Relaxed surfaces of RhCo3Sn4 (P-62m)

Miller indices refer to the conventional cell with roughly a = 10.6 Å, c = 4.3 Å. A slab's termination, or an adsorbate's site, needn't be the most stable one. Unless it was free, the lattice is the bulk crystal's, which may come from another functional.

A (0001) slab (36 Co, 12 Rh and 48 Sn atoms, net moment 2.2 μB), relaxed in r2SCAN with the first 48 atoms held:
96
Lattice="10.6742 0 0 5.3371 9.2442 0 0 0 29.4991" pbc="T T F"
Sn 7.932 1.527 11.501
Sn 2.694 1.612 11.501
Sn 5.337 3.081 11.501
Sn 10.723 3.139 11.501
Sn 5.386 6.105 11.501
Sn 10.674 6.163 11.501
Sn 8.031 7.632 11.501
Sn 13.269 7.717 11.501
Sn 0 0 13.667
Rh 2.666 0 13.667
Sn 5.329 0 13.667
Co 7.885 0 13.667
Co 6.597 2.325 13.667
Rh 9.341 2.309 13.667
Co 1.394 2.415 13.667
Co 4.052 2.369 13.667
Sn 2.673 4.629 13.667
Co 5.363 4.551 13.667
Sn 8.01 4.615 13.667
Co 10.7 4.694 13.667
Co 6.732 6.829 13.667
Rh 4.004 6.935 13.667
Co 9.389 6.875 13.667
Co 11.934 6.919 13.667
Sn 7.932 1.527 15.832
Sn 2.694 1.612 15.832
Sn 5.337 3.081 15.832
Sn 10.723 3.139 15.832
Sn 5.386 6.105 15.832
Sn 10.674 6.163 15.832
Sn 8.031 7.632 15.832
Sn 13.269 7.717 15.832
Sn 0 0 17.998
Rh 2.666 0 17.998
Sn 5.329 0 17.998
Co 7.885 0 17.998
Co 6.597 2.325 17.998
Rh 9.341 2.309 17.998
Co 1.394 2.415 17.998
Co 4.052 2.369 17.998
Sn 2.673 4.629 17.998
Co 5.363 4.551 17.998
Sn 8.01 4.615 17.998
Co 10.7 4.694 17.998
Co 6.732 6.829 17.998
Rh 4.004 6.935 17.998
Co 9.389 6.875 17.998
Co 11.934 6.919 17.998
Sn 5.337 3.081 7.015
Sn 10.674 6.163 7.015
Sn 7.951 1.549 7.134
Sn 2.703 1.584 7.134
Sn 10.695 3.133 7.134
Sn 5.358 6.111 7.134
Sn 8.04 7.66 7.134
Sn 13.288 7.695 7.134
Sn 0 0 9.316
Sn 5.339 0 9.254
Co 7.892 0 9.344
Co 6.579 2.34 9.335
Co 1.391 2.41 9.344
Co 4.074 2.376 9.335
Co 5.358 4.527 9.335
Sn 2.668 4.621 9.254
Sn 8.005 4.623 9.254
Co 10.695 4.717 9.335
Co 6.728 6.835 9.344
Co 9.412 6.868 9.335
Co 11.916 6.904 9.335
Rh 2.674 0 9.359
Rh 9.337 2.315 9.359
Rh 4 6.929 9.359
Sn 5.337 3.081 20.136
Sn 10.674 6.163 20.136
Sn 7.935 1.526 20.152
Sn 2.691 1.609 20.152
Sn 10.722 3.135 20.152
Sn 5.385 6.109 20.152
Sn 8.028 7.635 20.152
Sn 13.272 7.718 20.152
Rh 2.67 0 22.228
Rh 9.339 2.312 22.228
Rh 4.002 6.932 22.228
Co 7.913 0 22.283
Co 1.381 2.391 22.283
Co 6.718 6.853 22.283
Co 4.093 2.375 22.366
Co 6.571 2.357 22.366
Co 5.347 4.512 22.366
Co 10.684 4.733 22.366
Co 9.43 6.869 22.366
Co 11.908 6.887 22.366
Sn 0 0 22.612
Sn 5.297 0 22.691
Sn 8.026 4.587 22.691
Sn 2.689 4.657 22.691

A (10-10) slab (36 Co, 12 Rh and 48 Sn atoms), relaxed in r2SCAN with the first 48 atoms held:
96
Lattice="8.6623 0 0 0 10.6742 0 0 0 31.3014" pbc="T T F"
Co 0 5.312 11.721
Co 4.331 5.312 11.721
Sn 0 2.665 11.785
Sn 4.331 2.665 11.785
Sn 0 8.002 11.799
Sn 4.331 8.002 11.799
Co 0 10.649 11.864
Co 4.331 10.649 11.864
Sn 2.166 0 13.333
Sn 6.497 0 13.333
Sn 2.166 5.288 13.275
Sn 6.497 5.288 13.275
Co 0 1.285 14.045
Co 4.331 1.285 14.045
Co 0 3.943 13.999
Co 4.331 3.943 13.999
Rh 0 6.67 14.105
Rh 4.331 6.67 14.105
Co 0 9.415 14.089
Co 4.331 9.415 14.089
Sn 2.166 2.643 14.802
Sn 6.497 2.643 14.802
Sn 2.166 8.08 14.887
Sn 6.497 8.08 14.887
Sn 0 0.008 16.414
Sn 4.331 0.008 16.414
Rh 0 2.671 16.414
Rh 4.331 2.671 16.414
Sn 0 5.337 16.414
Sn 4.331 5.337 16.414
Co 0 8.126 16.414
Co 4.331 8.126 16.414
Sn 2.166 8.08 17.941
Sn 6.497 8.08 17.941
Sn 2.166 2.643 18.026
Sn 6.497 2.643 18.026
Rh 0 6.67 18.723
Rh 4.331 6.67 18.723
Co 0 9.415 18.739
Co 4.331 9.415 18.739
Co 0 1.285 18.783
Co 4.331 1.285 18.783
Co 0 3.943 18.829
Co 4.331 3.943 18.829
Sn 2.166 0 19.496
Sn 6.497 0 19.496
Sn 2.166 5.288 19.553
Sn 6.497 5.288 19.553
Sn 0 5.32 7.209
Sn 4.331 5.32 7.209
Rh 0 7.998 7.23
Rh 4.331 7.998 7.23
Sn 0 10.646 7.219
Sn 4.331 10.646 7.219
Co 0 2.693 7.275
Co 4.331 2.693 7.275
Sn 2.166 2.763 8.519
Sn 6.497 2.763 8.519
Sn 2.166 7.97 8.645
Sn 6.497 7.97 8.645
Rh 0 1.333 9.527
Rh 4.331 1.333 9.527
Co 0 4.048 9.537
Co 4.331 4.048 9.537
Co 0 6.626 9.543
Co 4.331 6.626 9.543
Co 0 9.275 9.586
Co 4.331 9.275 9.586
Sn 2.166 5.33 10.21
Sn 6.497 5.33 10.21
Sn 2.166 10.606 10.277
Sn 6.497 10.606 10.277
Sn 0 2.618 20.994
Sn 4.331 2.618 20.994
Sn 0 7.981 21.01
Sn 4.331 7.981 21.01
Co 0 10.58 20.992
Co 4.331 10.58 20.992
Co 0 5.309 21.114
Co 4.331 5.309 21.114
Sn 2.166 10.502 22.6
Sn 6.497 10.502 22.6
Sn 2.166 5.326 22.677
Sn 6.497 5.326 22.677
Rh 0 1.306 23.218
Rh 4.331 1.306 23.218
Co 0 3.984 23.181
Co 4.331 3.984 23.181
Co 0 6.633 23.239
Co 4.331 6.633 23.239
Co 0 9.16 23.212
Co 4.331 9.16 23.212
Sn 2.166 2.626 23.968
Sn 6.497 2.626 23.968
Sn 2.166 7.913 24.147
Sn 6.497 7.913 24.147

A (20-21) slab (36 Co, 12 Rh and 48 Sn atoms), relaxed in r2SCAN:
96
Lattice="10.6742 0 0 5.3371 12.6685 0 0 0 26.9849" pbc="T T F"
Co 6.613 1.184 7.374
Co 1.353 1.268 7.372
Co 4.002 1.28 7.524
Rh 9.33 1.321 7.5
Sn 5.325 9.892 8.005
Sn 10.711 9.937 8.046
Sn 7.978 3.458 8.097
Sn 2.697 3.462 8.182
Sn 8.011 12.105 8.646
Sn 13.39 12.088 8.658
Co 10.686 12.424 8.739
Sn 5.307 5.818 8.768
Sn 10.699 5.843 8.76
Co 7.971 5.961 8.839
Co 5.399 12.329 8.799
Rh 2.656 6.016 8.86
Sn 7.913 8.53 9.216
Sn 13.382 8.615 9.165
Sn 10.742 2.278 9.399
Sn 5.347 2.352 9.361
Co 6.676 4.273 10.333
Co 6.593 10.565 10.285
Co 12.064 10.631 10.268
Co 14.74 10.57 10.298
Co 3.981 4.234 10.408
Rh 9.328 4.284 10.44
Rh 9.334 10.543 10.355
Co 12.079 4.186 10.45
Sn 10.724 12.656 11.333
Sn 7.915 6.346 11.412
Sn 5.344 12.6 11.354
Sn 2.687 6.259 11.455
Sn 2.738 2.559 11.888
Co 5.365 2.58 11.918
Sn 7.939 2.566 11.874
Sn 5.305 8.877 11.853
Co 7.842 8.903 11.922
Sn 10.667 8.876 11.879
Rh 13.321 8.895 11.949
Co 10.705 2.504 12.001
Sn 5.337 5.131 12.39
Sn 7.911 11.471 12.436
Sn 13.377 11.54 12.356
Sn 10.747 5.142 12.5
Co 6.734 0.908 13.405
Co 9.398 0.913 13.439
Rh 3.997 0.822 13.489
Co 1.239 0.874 13.466
Co 4.061 7.149 13.546
Co 6.576 7.189 13.519
Rh 9.335 7.24 13.497
Co 12.071 7.154 13.581
Sn 5.41 2.92 14.485
Sn 7.911 9.26 14.549
Sn 10.674 2.931 14.596
Sn 13.377 9.19 14.63
Co 5.369 5.558 14.984
Rh 13.322 11.835 15.036
Sn 2.601 5.496 15.112
Sn 8.075 5.503 15.097
Co 10.702 5.482 15.067
Co 7.843 11.828 15.063
Sn 5.305 11.853 15.133
Sn 10.667 11.854 15.106
Sn 8.025 1.803 15.531
Sn 2.578 1.716 15.573
Sn 5.344 8.131 15.632
Sn 10.724 8.074 15.652
Rh 3.991 3.779 16.544
Co 6.741 3.876 16.536
Co 9.318 3.828 16.578
Rh 9.334 10.188 16.63
Co 12.013 3.789 16.653
Co 12.064 10.1 16.718
Co 6.593 10.165 16.7
Co 14.741 10.16 16.688
Sn 10.684 5.71 17.624
Sn 5.405 5.783 17.586
Sn 13.381 12.115 17.821
Sn 7.914 12.2 17.77
Rh 7.992 2.046 18.126
Co 2.634 2.101 18.147
Sn 5.362 2.219 18.226
Sn 10.644 2.245 18.217
Co 10.685 8.306 18.247
Co 5.399 8.402 18.186
Sn 8.012 8.625 18.338
Sn 13.39 8.642 18.327
Sn 8.033 4.6 18.804
Sn 2.64 4.604 18.889
Sn 10.71 10.793 18.94
Sn 5.326 10.838 18.98
Rh 3.992 6.741 19.485
Co 9.338 6.781 19.461
Co 6.688 6.795 19.614
Co 11.949 6.878 19.612

A (11-20) slab (36 Co, 12 Rh and 48 Sn atoms), relaxed in r2SCAN with the first 48 atoms held:
96
Lattice="8.6623 0 0 0 18.4883 0 0 0 26.2143" pbc="T T F"
Sn 0 0 11.113
Sn 4.331 0 11.113
Co 0 4.694 11.138
Co 4.331 4.694 11.138
Sn 2.166 6.163 11.113
Sn 6.497 6.163 11.113
Sn 0 9.244 11.105
Sn 4.331 9.244 11.105
Sn 2.166 12.326 11.113
Sn 6.497 12.326 11.113
Co 0 13.795 11.138
Co 4.331 13.795 11.138
Sn 2.166 3.139 11.162
Sn 6.497 3.139 11.162
Sn 2.166 15.35 11.162
Sn 6.497 15.35 11.162
Co 0 6.919 12.372
Co 4.331 6.919 12.372
Co 0 11.569 12.372
Co 4.331 11.569 12.372
Co 0 2.415 12.507
Co 4.331 2.415 12.507
Co 0 16.073 12.507
Co 4.331 16.073 12.507
Sn 2.166 7.717 13.707
Sn 6.497 7.717 13.707
Co 0 9.244 13.661
Co 4.331 9.244 13.661
Sn 2.166 10.771 13.707
Sn 6.497 10.771 13.707
Rh 0 0 13.779
Rh 4.331 0 13.779
Sn 2.166 1.612 13.806
Sn 6.497 1.612 13.806
Sn 0 4.629 13.785
Sn 4.331 4.629 13.785
Sn 0 13.859 13.785
Sn 4.331 13.859 13.785
Sn 2.166 16.877 13.806
Sn 6.497 16.877 13.806
Rh 0 6.935 15.117
Rh 4.331 6.935 15.117
Rh 0 11.553 15.117
Rh 4.331 11.553 15.117
Co 0 2.369 15.165
Co 4.331 2.369 15.165
Co 0 16.119 15.165
Co 4.331 16.119 15.165
Co 0 6.693 7.549
Co 4.331 6.693 7.549
Co 0 11.795 7.549
Co 4.331 11.795 7.549
Sn 2.166 7.702 8.215
Sn 6.497 7.702 8.215
Sn 2.166 10.786 8.215
Sn 6.497 10.786 8.215
Sn 0 4.425 8.52
Sn 4.331 4.425 8.52
Rh 0 9.244 8.529
Rh 4.331 9.244 8.529
Sn 0 14.064 8.52
Sn 4.331 14.064 8.52
Co 0 6.851 9.77
Co 4.331 6.851 9.77
Co 0 11.637 9.77
Co 4.331 11.637 9.77
Rh 0 2.304 9.918
Rh 4.331 2.304 9.918
Rh 0 16.184 9.918
Rh 4.331 16.184 9.918
Co 0 4.477 16.314
Co 4.331 4.477 16.314
Sn 0 9.244 16.263
Sn 4.331 9.244 16.263
Co 0 14.011 16.314
Co 4.331 14.011 16.314
Sn 0 0 16.431
Sn 4.331 0 16.431
Sn 2.166 6.054 16.47
Sn 6.497 6.054 16.47
Sn 2.166 12.434 16.47
Sn 6.497 12.434 16.47
Sn 2.166 3.063 16.586
Sn 6.497 3.063 16.586
Sn 2.166 15.426 16.586
Sn 6.497 15.426 16.586
Co 0 2.228 17.726
Co 4.331 2.228 17.726
Co 0 16.26 17.726
Co 4.331 16.26 17.726
Co 0 0 18.954
Co 4.331 0 18.954
Sn 2.166 1.515 19.124
Sn 6.497 1.515 19.124
Sn 2.166 16.973 19.124
Sn 6.497 16.973 19.124
